Relaxed surfaces of HfTi2N2 (R-3m)

Miller indices refer to the conventional cell with roughly a = 3.1 Å, c = 21.7 Å. A slab's termination, or an adsorbate's site, needn't be the most stable one. Unless it was free, the lattice is the bulk crystal's, which may come from another functional.

A (01-15) slab (4 Hf, 8 N and 8 Ti atoms), relaxed in RPBE:
20
Lattice="3.1174 0 0 1.5587 8.6893 0 0 0 22.3886" pbc="T T F"
N 3.117 4.744 7.57
N 3.117 1.492 7.735
Ti 1.559 6.087 7.687
Hf 1.559 3.138 7.776
Ti 1.559 0.13 8.053
Ti 3.117 4.793 9.841
N 1.559 3.328 9.932
N 1.559 0.091 10.099
Hf 3.117 1.725 10.069
Ti 1.559 7.268 10.292
Ti 1.559 3.421 12.096
Hf 1.559 0.276 12.32
N 3.117 1.909 12.289
Ti 3.117 5.896 12.548
N 1.559 7.361 12.457
Ti 3.117 1.87 14.336
Hf 1.559 7.552 14.612
N 1.559 0.508 14.654
Ti 1.559 4.603 14.702
N 3.117 5.945 14.819

A (01-15) slab with H added as an adsorbate (1 H, 8 Hf, 16 N and 16 Ti atoms), relaxed in RPBE with the first 20 atoms held:
41
Lattice="6.2349 0 0 1.5587 8.6893 0 0 0 22.3886" pbc="T T F"
N 3.117 4.744 6.32
N 6.235 4.744 6.32
Ti 1.559 6.087 6.437
Ti 4.676 6.087 6.437
N 3.117 1.492 6.485
N 6.235 1.492 6.485
Hf 1.559 3.138 6.526
Hf 4.676 3.138 6.526
Ti 1.559 0.13 6.803
Ti 4.676 0.13 6.803
Ti 3.117 4.793 8.591
Ti 6.235 4.793 8.591
N 1.559 3.328 8.682
N 4.676 3.328 8.682
N 1.559 0.091 8.849
N 4.676 0.091 8.849
Hf 3.117 1.725 8.819
Hf 6.235 1.725 8.819
Ti 1.559 7.268 9.042
Ti 4.676 7.268 9.042
Ti 1.554 3.423 10.84
Ti 4.675 3.423 10.841
N 6.235 1.911 11.038
Hf 1.557 0.279 11.067
Hf 4.678 0.279 11.067
N 3.118 1.906 11.051
N 1.557 7.36 11.202
N 4.677 7.363 11.208
Ti 3.121 5.892 11.302
Ti 6.237 5.89 11.306
Ti 3.116 1.919 13.094
Ti 6.236 1.876 13.077
N 1.561 0.518 13.389
N 4.673 0.521 13.39
Hf 1.556 7.551 13.351
Hf 4.68 7.559 13.36
Ti 1.575 4.597 13.479
Ti 4.661 4.598 13.478
N 6.235 5.941 13.561
N 3.119 5.981 13.562
H 3.116 3.48 14.195

A (01-15) slab with OH added as an adsorbate (1 H, 8 Hf, 16 N, 1 O and 16 Ti atoms), relaxed in RPBE with the first 20 atoms held:
42
Lattice="6.2349 0 0 1.5587 8.6893 0 0 0 22.3886" pbc="T T F"
N 3.117 4.744 6.32
N 6.235 4.744 6.32
Ti 1.559 6.087 6.437
Ti 4.676 6.087 6.437
N 3.117 1.492 6.485
N 6.235 1.492 6.485
Hf 1.559 3.138 6.526
Hf 4.676 3.138 6.526
Ti 1.559 0.13 6.803
Ti 4.676 0.13 6.803
Ti 3.117 4.793 8.591
Ti 6.235 4.793 8.591
N 1.559 3.328 8.682
N 4.676 3.328 8.682
N 1.559 0.091 8.849
N 4.676 0.091 8.849
Hf 3.117 1.725 8.819
Hf 6.235 1.725 8.819
Ti 1.559 7.268 9.042
Ti 4.676 7.268 9.042
Ti 1.557 3.426 10.853
Ti 4.673 3.424 10.852
N 3.118 1.915 11.033
N 6.234 1.902 11.044
Hf 1.56 0.278 11.06
Hf 4.675 0.276 11.061
N 1.559 7.359 11.209
N 4.676 7.354 11.202
Ti 3.12 5.888 11.31
Ti 6.238 5.876 11.323
Ti 3.116 1.884 13.057
Ti 6.233 1.932 13.086
Hf 4.674 7.561 13.345
N 1.556 0.529 13.393
N 4.679 0.525 13.382
Hf 1.562 7.573 13.354
Ti 1.566 4.598 13.524
Ti 4.668 4.594 13.525
N 6.236 6.013 13.542
N 3.118 5.959 13.578
O 6.241 3.436 14.549
H 6.258 3.195 15.487
